Relaxed structures: P42/mnm MgF2(100) on P2/c GdTaO4(010)

4 cells of MgF2(100) on 2 of GdTaO4(010), with [011] along [001]; the film is strained by +1.1% and −3.1% in the plane and +1.4% along its normal. The learned potential PET-MAD placed the film on the substrate, for up to three pairs of terminations. DFT then relaxed up to 6 Å on each side of the interface, with the rest of the substrate held and the rest of the film rigid, and the same atoms of each slab alone.

The interface (64 F, 16 Gd, 32 Mg, 64 O and 16 Ta atoms), relaxed in r2SCAN+rVV10:
192
Lattice="0.6189 5.2896 0 -10.282 0 0 0 0 53.76" pbc="T T F"
O -6.265 2.881 6.98
O -1.125 2.881 6.98
O -8.229 5.063 6.979
O -3.088 5.063 6.979
Gd -4.988 1.325 7.935
Gd 0.153 1.325 7.935
Ta -7.25 3.969 8.085
Ta -2.109 3.969 8.085
O -8.621 2.725 8.823
O -3.481 2.725 8.823
O -5.875 5.21 8.825
O -0.734 5.21 8.825
O -8.889 0.063 9.631
O -3.748 0.063 9.631
O -6.227 2.581 9.631
O -1.086 2.581 9.631
Ta -7.557 1.322 10.319
Ta -2.416 1.322 10.319
Gd -4.677 3.968 10.669
Gd 0.464 3.968 10.669
O -6.375 0.508 11.502
O -1.234 0.508 11.502
O -8.741 2.136 11.5
O -3.6 2.136 11.5
O -6.066 3.185 12.393
O -0.925 3.185 12.393
O -8.429 4.75 12.393
O -3.288 4.75 12.393
Gd -4.986 1.322 13.22
Gd 0.155 1.322 13.22
Ta -7.247 3.967 13.613
Ta -2.106 3.967 13.613
O -8.581 2.689 14.331
O -3.44 2.689 14.331
O -5.913 5.245 14.331
O -0.772 5.245 14.331
O -8.891 0.045 15.005
O -3.75 0.045 15.005
O -6.223 2.6 15.005
O -1.082 2.6 15.005
Ta -7.557 1.322 15.722
Ta -2.416 1.322 15.722
Gd -4.677 3.967 16.116
Gd 0.464 3.967 16.116
O -6.375 0.54 16.942
O -1.234 0.54 16.942
O -8.738 2.105 16.942
O -3.597 2.105 16.942
O -6.066 3.185 17.855
O -0.925 3.185 17.855
O -8.429 4.75 17.855
O -3.288 4.75 17.855
Gd -4.986 1.322 18.682
Gd 0.155 1.322 18.682
Ta -7.247 3.967 19.075
Ta -2.106 3.967 19.075
O -8.581 2.689 19.793
O -3.44 2.689 19.793
O -5.913 5.245 19.793
O -0.772 5.245 19.793
O -8.891 0.045 20.466
O -3.75 0.045 20.466
O -6.223 2.6 20.466
O -1.082 2.6 20.466
Ta -7.557 1.322 21.184
Ta -2.416 1.322 21.184
Gd -4.677 3.967 21.577
Gd 0.464 3.967 21.577
O -6.375 0.54 22.404
O -1.234 0.54 22.404
O -8.738 2.105 22.404
O -3.597 2.105 22.404
O -6.067 3.199 23.272
O -0.946 3.162 23.329
O -8.428 4.746 23.298
O -3.271 4.762 23.304
Gd 0.122 1.291 24.145
Gd -4.961 1.351 24.132
Ta -7.236 3.965 24.504
Ta -2.123 3.968 24.534
O -8.595 2.692 25.219
O -3.475 2.774 25.298
O -5.889 5.227 25.25
O -0.763 5.176 25.274
O -6.212 2.577 25.826
O -8.875 0.023 25.894
O -3.757 0.157 25.89
O -1.109 2.51 25.948
Ta -7.556 1.343 26.582
Ta -2.434 1.306 26.766
Gd -9.813 3.875 26.922
Gd -4.699 4.055 26.962
O -8.725 2.027 27.826
O -1.322 0.413 27.912
O -6.509 0.615 27.984
O -3.503 2.254 28.013
F -6.116 3.266 28.385
F -3.338 4.872 28.501
F -0.853 3.288 28.72
F -8.65 4.622 28.691
Mg -5.366 1.839 29.392
Mg -8.185 0.759 29.462
Mg -2.661 3.385 29.557
Mg -0.062 4.869 29.717
F -7.124 2.046 30.433
F -9.881 0.984 30.465
F -4.415 3.288 30.463
F -1.739 4.749 30.629
F -6.855 4.775 30.845
F -4.75 0.728 30.86
F -2.038 2.091 30.898
F -9.601 3.582 31.011
Mg -7.81 3.333 31.809
Mg -5.116 4.611 31.809
Mg -3.035 0.72 31.911
Mg -0.28 2.095 31.889
F -1.236 0.613 32.8
F -8.793 1.913 32.781
F -6.077 3.201 32.761
F -3.379 4.541 32.797
F -6.376 0.561 33.256
F -3.668 1.909 33.287
F -0.955 3.245 33.288
F -8.473 4.537 33.277
Mg -8.152 0.716 34.201
Mg -5.427 2.038 34.201
Mg -2.702 3.36 34.201
Mg 0.024 4.683 34.201
F -9.919 0.85 35.114
F -7.194 2.172 35.114
F -4.469 3.494 35.114
F -1.743 4.817 35.114
F -4.776 0.853 35.617
F -2.05 2.176 35.617
F -9.607 3.498 35.617
F -6.882 4.821 35.617
Mg -3.009 0.717 36.527
Mg -0.284 2.039 36.527
Mg -7.84 3.361 36.527
Mg -5.115 4.684 36.527
F -1.242 0.582 37.439
F -8.799 1.904 37.439
F -6.074 3.226 37.439
F -3.348 4.549 37.439
F -6.385 0.58 37.942
F -3.659 1.902 37.942
F -0.934 3.224 37.942
F -8.491 4.547 37.942
Mg -8.152 0.716 38.852
Mg -5.427 2.038 38.852
Mg -2.702 3.36 38.852
Mg 0.024 4.683 38.852
F -9.919 0.85 39.765
F -7.194 2.172 39.765
F -4.469 3.494 39.765
F -1.743 4.817 39.765
F -4.776 0.853 40.267
F -2.05 2.176 40.267
F -9.607 3.498 40.267
F -6.882 4.821 40.267
Mg -3.009 0.717 41.178
Mg -0.284 2.039 41.178
Mg -7.84 3.361 41.178
Mg -5.115 4.684 41.178
F -1.23 0.554 42.068
F -8.787 1.876 42.068
F -6.061 3.198 42.068
F -3.336 4.521 42.068
F -6.368 0.546 42.642
F -3.643 1.868 42.642
F -0.918 3.191 42.642
F -8.475 4.513 42.642
Mg -8.153 0.721 43.519
Mg -5.428 2.043 43.519
Mg -2.703 3.366 43.519
Mg 0.023 4.688 43.519
F -9.949 0.921 44.377
F -7.224 2.243 44.377
F -4.499 3.565 44.377
F -1.774 4.888 44.377
F -4.837 0.967 45.053
F -2.111 2.29 45.053
F -9.668 3.612 45.053
F -6.943 4.934 45.053
Mg -2.991 0.665 45.885
Mg -0.266 1.987 45.885
Mg -7.822 3.31 45.885
Mg -5.097 4.632 45.885
F -1.354 0.766 46.853
F -8.91 2.088 46.853
F -6.185 3.41 46.853
F -3.46 4.733 46.853

The strained slab of P42/mnm MgF2(100) alone (64 F and 32 Mg atoms), relaxed in r2SCAN+rVV10:
96
Lattice="0.6189 5.2896 0 -10.282 0 0 0 0 32" pbc="T T F"
F -6.491 0.751 6.855
F -3.765 2.074 6.855
F -1.04 3.396 6.855
F -8.597 4.719 6.855
Mg -8.136 0.667 7.802
Mg -5.411 1.99 7.802
Mg -2.686 3.312 7.802
Mg 0.039 4.634 7.802
F -9.983 0.969 8.633
F -7.258 2.291 8.633
F -4.533 3.614 8.633
F -1.808 4.936 8.633
F -4.813 0.923 9.31
F -2.088 2.246 9.31
F -9.645 3.568 9.31
F -6.92 4.89 9.31
Mg -3.018 0.724 10.162
Mg -0.293 2.047 10.162
Mg -7.85 3.369 10.162
Mg -5.125 4.691 10.162
F -1.234 0.549 11.045
F -8.791 1.872 11.045
F -6.066 3.194 11.045
F -3.341 4.517 11.045
F -6.374 0.552 11.625
F -3.649 1.875 11.625
F -0.924 3.197 11.625
F -8.48 4.52 11.625
Mg -8.154 0.718 12.511
Mg -5.429 2.04 12.511
Mg -2.704 3.362 12.511
Mg 0.021 4.685 12.511
F -9.921 0.852 13.423
F -7.196 2.174 13.423
F -4.471 3.497 13.423
F -1.746 4.819 13.423
F -4.778 0.855 13.926
F -2.053 2.178 13.926
F -9.61 3.5 13.926
F -6.884 4.823 13.926
Mg -3.011 0.719 14.837
Mg -0.286 2.041 14.837
Mg -7.843 3.363 14.837
Mg -5.117 4.686 14.837
F -1.244 0.584 15.748
F -8.801 1.906 15.748
F -6.076 3.228 15.748
F -3.351 4.551 15.748
F -6.387 0.581 16.251
F -3.662 1.904 16.251
F -0.936 3.226 16.251
F -8.493 4.549 16.251
Mg -8.154 0.718 17.162
Mg -5.429 2.04 17.162
Mg -2.704 3.362 17.162
Mg 0.021 4.685 17.162
F -9.921 0.852 18.074
F -7.196 2.174 18.074
F -4.471 3.497 18.074
F -1.746 4.819 18.074
F -4.778 0.855 18.577
F -2.053 2.178 18.577
F -9.61 3.5 18.577
F -6.884 4.823 18.577
Mg -3.011 0.719 19.487
Mg -0.286 2.041 19.487
Mg -7.843 3.363 19.487
Mg -5.117 4.686 19.487
F -1.232 0.556 20.377
F -8.789 1.878 20.377
F -6.064 3.2 20.377
F -3.338 4.523 20.377
F -6.371 0.548 20.951
F -3.645 1.871 20.951
F -0.92 3.193 20.951
F -8.477 4.515 20.951
Mg -8.155 0.723 21.828
Mg -5.43 2.045 21.828
Mg -2.705 3.368 21.828
Mg 0.021 4.69 21.828
F -9.952 0.923 22.686
F -7.226 2.245 22.686
F -4.501 3.567 22.686
F -1.776 4.89 22.686
F -4.839 0.969 23.363
F -2.114 2.292 23.363
F -9.671 3.614 23.363
F -6.945 4.936 23.363
Mg -2.993 0.667 24.194
Mg -0.268 1.989 24.194
Mg -7.825 3.312 24.194
Mg -5.099 4.634 24.194
F -1.356 0.768 25.163
F -8.913 2.09 25.163
F -6.188 3.412 25.163
F -3.462 4.735 25.163
